Relaxed structures from a DFT study of C2H4 adsorbed on Al-terminated RuAl(100) precovered with 9.3 Al per nm²

They can include metastable forms and reference structures, such as a clean host or a free molecule. Learned potentials proposed many of the starting structures, and made any amorphous part.

A slab (Al58C2H4Ru36), relaxed in rev-vdW-DF2 with the first 48 atoms held:
100
Lattice="10.7907 0 0 -4.1503 9.9606 0 0 0 27.5" pbc="T T F"
Al 0 0 6
Al 4.15 0.83 6
Al 8.3 1.66 6
Al 1.66 2.49 6
Al 5.81 3.32 6
Al -0.83 4.15 6
Al 3.32 4.98 6
Al 7.471 5.81 6
Al 0.83 6.64 6
Al 4.98 7.471 6
Al -1.66 8.3 6
Al 2.49 9.131 6
Ru 2.075 0.415 7.496
Ru 6.225 1.245 7.496
Ru -0.415 2.075 7.496
Ru 3.735 2.905 7.496
Ru 7.886 3.735 7.496
Ru 1.245 4.565 7.496
Ru 5.395 5.395 7.496
Ru -1.245 6.225 7.496
Ru 2.905 7.056 7.496
Ru 7.055 7.886 7.496
Ru 0.415 8.716 7.496
Ru 4.565 9.546 7.496
Al 0 0 8.993
Al 4.15 0.83 8.993
Al 8.3 1.66 8.993
Al 1.66 2.49 8.993
Al 5.81 3.32 8.993
Al -0.83 4.15 8.993
Al 3.32 4.98 8.993
Al 7.471 5.81 8.993
Al 0.83 6.64 8.993
Al 4.98 7.471 8.993
Al -1.66 8.3 8.993
Al 2.49 9.131 8.993
Ru 2.075 0.415 10.489
Ru 6.225 1.245 10.489
Ru -0.415 2.075 10.489
Ru 3.735 2.905 10.489
Ru 7.886 3.735 10.489
Ru 1.245 4.565 10.489
Ru 5.395 5.395 10.489
Ru -1.245 6.225 10.489
Ru 2.905 7.056 10.489
Ru 7.055 7.886 10.489
Ru 0.415 8.716 10.489
Ru 4.565 9.546 10.489
Al 10.776 0.01 11.95
Al 4.166 0.829 11.976
Al 8.274 1.679 11.977
Al 1.659 2.494 11.959
Al 5.824 3.311 12.007
Al -0.846 4.148 11.976
Al 3.329 4.979 11.968
Al 7.475 5.796 11.975
Al 0.836 6.64 11.963
Al 4.976 7.466 11.962
Al -1.645 8.293 11.96
Al 2.485 9.142 11.979
Ru 2.041 0.41 13.477
Ru -0.421 2.076 13.479
Ru 3.713 2.892 13.524
Ru 1.254 4.553 13.501
Ru 5.405 5.414 13.531
Ru -1.234 6.211 13.507
Ru 2.922 7.059 13.514
Ru 7.045 7.924 13.476
Ru 0.436 8.711 13.52
Ru 4.56 9.547 13.482
Ru 6.229 1.231 13.632
Ru 7.893 3.738 13.645
Al 4.075 0.801 14.777
Al 8.359 1.62 14.806
Al 1.594 2.459 14.833
Al 3.329 4.978 14.795
Al 7.474 5.898 14.778
Al 0.843 6.627 14.785
Al 4.991 7.53 14.841
Al -1.657 8.295 14.755
Al 10.74 0.033 14.851
Al 5.756 3.339 14.857
Al -0.767 4.128 14.864
Al 2.54 9.092 14.893
Al 3.597 2.869 16.634
Al -1.219 6.249 16.644
Al 0.38 8.64 16.634
Al 2.058 0.328 16.686
Al 7.812 4.036 16.675
Al 1.318 4.624 16.74
Al 5.411 5.489 16.65
Al 2.892 6.951 16.746
Al 7.133 7.938 16.694
Al 5.806 1.143 16.776
H 8.989 1.858 17.39
C 8.216 2.48 17.895
C 7.014 1.617 18.3
H 7.33 0.686 18.805
H 8.745 2.901 18.773
H 6.368 2.165 19.009

A slab (Al58C2H4Ru36), relaxed in rev-vdW-DF2 with the first 48 atoms held:
100
Lattice="10.7907 0 0 -4.1503 9.9606 0 0 0 27.5" pbc="T T F"
Al 0 0 6
Al 4.15 0.83 6
Al 8.3 1.66 6
Al 1.66 2.49 6
Al 5.81 3.32 6
Al -0.83 4.15 6
Al 3.32 4.98 6
Al 7.471 5.81 6
Al 0.83 6.64 6
Al 4.98 7.471 6
Al -1.66 8.3 6
Al 2.49 9.131 6
Ru 2.075 0.415 7.496
Ru 6.225 1.245 7.496
Ru -0.415 2.075 7.496
Ru 3.735 2.905 7.496
Ru 7.886 3.735 7.496
Ru 1.245 4.565 7.496
Ru 5.395 5.395 7.496
Ru -1.245 6.225 7.496
Ru 2.905 7.056 7.496
Ru 7.055 7.886 7.496
Ru 0.415 8.716 7.496
Ru 4.565 9.546 7.496
Al 0 0 8.993
Al 4.15 0.83 8.993
Al 8.3 1.66 8.993
Al 1.66 2.49 8.993
Al 5.81 3.32 8.993
Al -0.83 4.15 8.993
Al 3.32 4.98 8.993
Al 7.471 5.81 8.993
Al 0.83 6.64 8.993
Al 4.98 7.471 8.993
Al -1.66 8.3 8.993
Al 2.49 9.131 8.993
Ru 2.075 0.415 10.489
Ru 6.225 1.245 10.489
Ru -0.415 2.075 10.489
Ru 3.735 2.905 10.489
Ru 7.886 3.735 10.489
Ru 1.245 4.565 10.489
Ru 5.395 5.395 10.489
Ru -1.245 6.225 10.489
Ru 2.905 7.056 10.489
Ru 7.055 7.886 10.489
Ru 0.415 8.716 10.489
Ru 4.565 9.546 10.489
Al 8.315 1.65 11.95
Al 4.135 0.831 11.976
Al 1.666 2.479 11.978
Al 5.795 3.328 11.96
Al -0.826 4.155 11.962
Al 3.315 4.98 11.963
Al 7.466 5.824 11.975
Al 0.821 6.642 11.968
Al 4.996 7.473 11.976
Al -1.674 8.31 12.007
Al 2.491 9.127 11.959
Al -4.124 9.942 11.977
Ru 6.26 1.25 13.477
Ru -0.409 2.073 13.481
Ru 3.714 2.91 13.521
Ru 7.895 3.696 13.476
Ru 1.228 4.562 13.514
Ru 5.385 5.41 13.507
Ru -1.255 6.206 13.532
Ru 2.896 7.067 13.501
Ru 0.437 8.729 13.525
Ru 4.571 9.545 13.479
Ru 2.071 0.429 13.63
Ru 7.047 7.883 13.645
Al 10.733 0.04 14.806
Al 4.225 0.859 14.777
Al 5.807 3.326 14.755
Al -0.841 4.09 14.84
Al 3.308 4.994 14.785
Al 7.467 5.722 14.778
Al 0.822 6.643 14.795
Al 2.556 9.162 14.833
Al 8.352 1.627 14.851
Al 1.61 2.528 14.893
Al 4.917 7.493 14.864
Al -1.606 8.282 14.857
Al 3.77 2.981 16.635
Al 5.37 5.372 16.645
Al 0.555 8.752 16.634
Al 6.242 1.333 16.685
Al 7.808 3.682 16.693
Al 1.258 4.669 16.746
Al -1.261 6.13 16.65
Al 2.833 6.996 16.741
Al 7.13 7.586 16.675
Al 2.497 0.516 16.78
H 5.955 9.766 17.393
C 6.726 9.141 17.897
C 1.289 0.041 18.305
H 0.975 0.971 18.811
H 6.197 8.719 18.774
H -2.216 9.451 19.013

A slab (Al58C2H4Ru36), relaxed in rev-vdW-DF2 with the first 48 atoms held:
100
Lattice="10.7907 0 0 -4.1503 9.9606 0 0 0 27.5" pbc="T T F"
Al 0 0 6
Al 4.15 0.83 6
Al 8.3 1.66 6
Al 1.66 2.49 6
Al 5.81 3.32 6
Al -0.83 4.15 6
Al 3.32 4.98 6
Al 7.471 5.81 6
Al 0.83 6.64 6
Al 4.98 7.471 6
Al -1.66 8.3 6
Al 2.49 9.131 6
Ru 2.075 0.415 7.496
Ru 6.225 1.245 7.496
Ru -0.415 2.075 7.496
Ru 3.735 2.905 7.496
Ru 7.886 3.735 7.496
Ru 1.245 4.565 7.496
Ru 5.395 5.395 7.496
Ru -1.245 6.225 7.496
Ru 2.905 7.056 7.496
Ru 7.055 7.886 7.496
Ru 0.415 8.716 7.496
Ru 4.565 9.546 7.496
Al 0 0 8.993
Al 4.15 0.83 8.993
Al 8.3 1.66 8.993
Al 1.66 2.49 8.993
Al 5.81 3.32 8.993
Al -0.83 4.15 8.993
Al 3.32 4.98 8.993
Al 7.471 5.81 8.993
Al 0.83 6.64 8.993
Al 4.98 7.471 8.993
Al -1.66 8.3 8.993
Al 2.49 9.131 8.993
Ru 2.075 0.415 10.489
Ru 6.225 1.245 10.489
Ru -0.415 2.075 10.489
Ru 3.735 2.905 10.489
Ru 7.886 3.735 10.489
Ru 1.245 4.565 10.489
Ru 5.395 5.395 10.489
Ru -1.245 6.225 10.489
Ru 2.905 7.056 10.489
Ru 7.055 7.886 10.489
Ru 0.415 8.716 10.489
Ru 4.565 9.546 10.489
Al 0.005 0.009 11.962
Al 4.158 0.812 11.96
Al 8.302 1.677 11.971
Al 1.632 2.489 11.971
Al 5.82 3.331 11.974
Al -0.837 4.139 11.985
Al 3.307 4.999 11.981
Al 7.467 5.801 11.973
Al 0.845 6.633 11.981
Al 4.973 7.472 11.973
Al -1.646 8.297 11.966
Al 2.499 9.123 11.976
Ru 3.705 2.894 13.438
Ru 2.068 0.411 13.508
Ru 6.238 1.252 13.525
Ru -0.418 2.072 13.52
Ru 5.377 5.424 13.543
Ru -1.23 6.202 13.516
Ru 7.061 7.906 13.494
Ru 0.456 8.719 13.522
Ru 4.575 9.57 13.473
Ru 7.866 3.719 13.558
Ru 1.234 4.542 13.562
Ru 2.918 7.045 13.575
Al 4.145 0.846 14.767
Al 5.719 3.323 14.792
Al 7.479 5.834 14.764
Al 0.819 6.652 14.821
Al 5.002 7.573 14.844
Al -1.627 8.293 14.762
Al 10.758 0.019 14.861
Al 8.337 1.629 14.886
Al 1.649 2.458 14.907
Al -0.846 4.101 14.885
Al 3.32 4.901 14.864
Al 2.56 9.157 14.863
Al 2.1 0.33 16.61
Al 6.208 1.328 16.642
Al 5.43 5.518 16.6
Al 2.931 6.98 16.615
Al 7.697 3.764 16.66
Al -1.281 6.202 16.652
Al 7.186 7.878 16.683
Al 0.46 8.782 16.692
Al 1.222 4.795 16.78
Al 3.729 2.647 16.888
H 0.957 2.956 18.521
C 1.632 3.829 18.509
C 3.098 3.401 18.652
H 3.739 4.26 18.912
H 1.312 4.503 19.325
H 3.236 2.638 19.439

A slab (Al58Ru36), relaxed in rev-vdW-DF2 with the first 48 atoms held:
94
Lattice="10.7907 0 0 -4.1503 9.9606 0 0 0 27.5" pbc="T T F"
Al 0 0 6
Al 4.15 0.83 6
Al 8.3 1.66 6
Al 1.66 2.49 6
Al 5.81 3.32 6
Al -0.83 4.15 6
Al 3.32 4.98 6
Al 7.471 5.81 6
Al 0.83 6.64 6
Al 4.98 7.471 6
Al -1.66 8.3 6
Al 2.49 9.131 6
Ru 2.075 0.415 7.496
Ru 6.225 1.245 7.496
Ru -0.415 2.075 7.496
Ru 3.735 2.905 7.496
Ru 7.886 3.735 7.496
Ru 1.245 4.565 7.496
Ru 5.395 5.395 7.496
Ru -1.245 6.225 7.496
Ru 2.905 7.056 7.496
Ru 7.055 7.886 7.496
Ru 0.415 8.716 7.496
Ru 4.565 9.546 7.496
Al 0 0 8.993
Al 4.15 0.83 8.993
Al 8.3 1.66 8.993
Al 1.66 2.49 8.993
Al 5.81 3.32 8.993
Al -0.83 4.15 8.993
Al 3.32 4.98 8.993
Al 7.471 5.81 8.993
Al 0.83 6.64 8.993
Al 4.98 7.471 8.993
Al -1.66 8.3 8.993
Al 2.49 9.131 8.993
Ru 2.075 0.415 10.489
Ru 6.225 1.245 10.489
Ru -0.415 2.075 10.489
Ru 3.735 2.905 10.489
Ru 7.886 3.735 10.489
Ru 1.245 4.565 10.489
Ru 5.395 5.395 10.489
Ru -1.245 6.225 10.489
Ru 2.905 7.056 10.489
Ru 7.055 7.886 10.489
Ru 0.415 8.716 10.489
Ru 4.565 9.546 10.489
Al 0.001 0 11.969
Al 4.15 0.83 11.97
Al 8.3 1.661 11.969
Al 1.65 2.491 11.975
Al 5.803 3.325 11.973
Al -0.826 4.141 11.975
Al 3.314 4.985 11.976
Al 7.47 5.81 11.97
Al 0.837 6.636 11.976
Al 4.976 7.479 11.975
Al -1.653 8.296 11.973
Al 2.501 9.13 11.975
Ru 2.061 0.413 13.517
Ru 6.239 1.247 13.517
Ru -0.424 2.062 13.51
Ru 3.703 2.899 13.52
Ru 7.889 3.722 13.517
Ru 1.237 4.553 13.54
Ru 5.389 5.428 13.521
Ru -1.239 6.194 13.518
Ru 2.914 7.068 13.542
Ru 7.052 7.899 13.515
Ru 0.447 8.722 13.52
Ru 4.574 9.559 13.509
Al 4.15 0.83 14.784
Al 5.782 3.339 14.763
Al 3.325 4.977 14.811
Al 7.472 5.811 14.784
Al 0.825 6.644 14.811
Al -1.632 8.281 14.763
Al 10.768 0.014 14.878
Al 8.323 1.645 14.879
Al 1.604 2.465 14.877
Al -0.832 4.09 14.877
Al 4.983 7.533 14.877
Al 2.546 9.156 14.877
Al 2.164 0.289 16.698
Al 6.136 1.371 16.699
Al 3.692 2.886 16.684
Al 7.736 3.769 16.7
Al 1.297 4.639 16.735
Al 5.398 5.443 16.685
Al -1.244 6.18 16.689
Al 2.858 6.98 16.735
Al 7.206 7.852 16.699
Al 0.457 8.732 16.688
